Relaxed structures from a DFT study of the reaction HI* → H* + I* on Al-terminated θ-CuAl2(001) precovered with 13.7 O per nm²

They can include metastable forms and reference structures, such as a clean host or a free molecule. Learned potentials proposed many of the starting structures, and made any amorphous part.

A slab (Al64Cu24O20), relaxed in rev-vdW-DF2 with the first 48 atoms held:
108
Lattice="12.0884 0 0 0 12.0884 0 0 0 25" pbc="T T F"
Al 3.979 0.957 6
Al 10.023 0.957 6
Al 0.957 2.065 6
Al 7.001 2.065 6
Al 5.088 3.979 6
Al 11.132 3.979 6
Al 2.065 5.088 6
Al 8.11 5.088 6
Al 3.979 7.001 6
Al 10.023 7.001 6
Al 0.957 8.11 6
Al 7.001 8.11 6
Al 5.088 10.023 6
Al 11.132 10.023 6
Al 2.065 11.132 6
Al 8.11 11.132 6
Cu 0 0 7.218
Cu 6.044 0 7.218
Cu 3.022 3.022 7.218
Cu 9.066 3.022 7.218
Cu 0 6.044 7.218
Cu 6.044 6.044 7.218
Cu 3.022 9.066 7.218
Cu 9.066 9.066 7.218
Al 2.065 0.957 8.435
Al 8.11 0.957 8.435
Al 5.088 2.065 8.435
Al 11.132 2.065 8.435
Al 0.957 3.979 8.435
Al 7.001 3.979 8.435
Al 3.979 5.088 8.435
Al 10.023 5.088 8.435
Al 2.065 7.001 8.435
Al 8.11 7.001 8.435
Al 5.088 8.11 8.435
Al 11.132 8.11 8.435
Al 0.957 10.023 8.435
Al 7.001 10.023 8.435
Al 3.979 11.132 8.435
Al 10.023 11.132 8.435
Cu 0 0 9.653
Cu 6.044 0 9.653
Cu 3.022 3.022 9.653
Cu 9.066 3.022 9.653
Cu 0 6.044 9.653
Cu 6.044 6.044 9.653
Cu 3.022 9.066 9.653
Cu 9.066 9.066 9.653
Al 6.761 8.289 10.59
Al 11.14 3.965 10.705
Al 3.916 6.966 10.722
Al 4.004 1.017 10.814
Al 1.008 2.112 10.84
Al 5.063 4.058 10.84
Al 9.918 6.902 10.815
Al 0.75 8.167 10.792
Al 2.012 11.149 10.827
Al 10.045 0.85 10.882
Al 6.992 2.031 10.928
Al 2.005 5.06 10.898
Al 4.893 10.214 10.939
Al 7.968 4.928 10.952
Al 7.942 11.022 11.095
Al 10.911 10.101 11.346
Cu 2.839 8.963 11.921
Cu 9.089 2.982 12.03
Cu 11.989 6.099 12.021
Cu 6.184 6.359 12.006
Cu 0.189 0.189 12.081
Cu 3.059 3.233 12.115
Cu 8.553 8.665 12.108
Cu 5.913 0.053 12.215
O 10.6 9.536 13.176
Al 4.292 5.084 13.535
Al 11.273 1.915 13.636
Al 11.401 7.916 13.648
Al 4.103 10.603 13.645
Al 2.011 1.101 13.74
Al 5.335 2.004 13.653
Al 1.412 4.284 13.73
O 5.261 6.574 13.727
Al 8.19 0.557 13.793
O 3.558 1.985 13.839
O 10.168 3.32 13.755
Al 7.381 3.769 13.75
O 12.028 5.254 13.9
O 2.895 9.142 13.852
O 5.568 3.833 14.004
Al 10.245 5.087 14.008
Al 8.291 7.003 14.035
Al 7.31 9.631 14.031
O 10.014 0.686 14.179
O 7.209 1.996 14.342
O 0.85 2.525 14.271
O 8.357 5.18 14.319
O 2.65 5.624 14.273
Al 10.391 10.992 14.319
O 2.583 11.522 14.336
O 10.086 6.926 14.403
O 5.505 9.684 14.367
Al 1.339 10.108 14.409
O 0.818 8.222 14.635
O 8.47 10.924 14.559
Al 2.524 7.454 14.71
Al 5.358 7.91 14.922
O 11.971 10.832 15.045
O 7.205 8.011 15.055
O 3.877 7.662 15.793
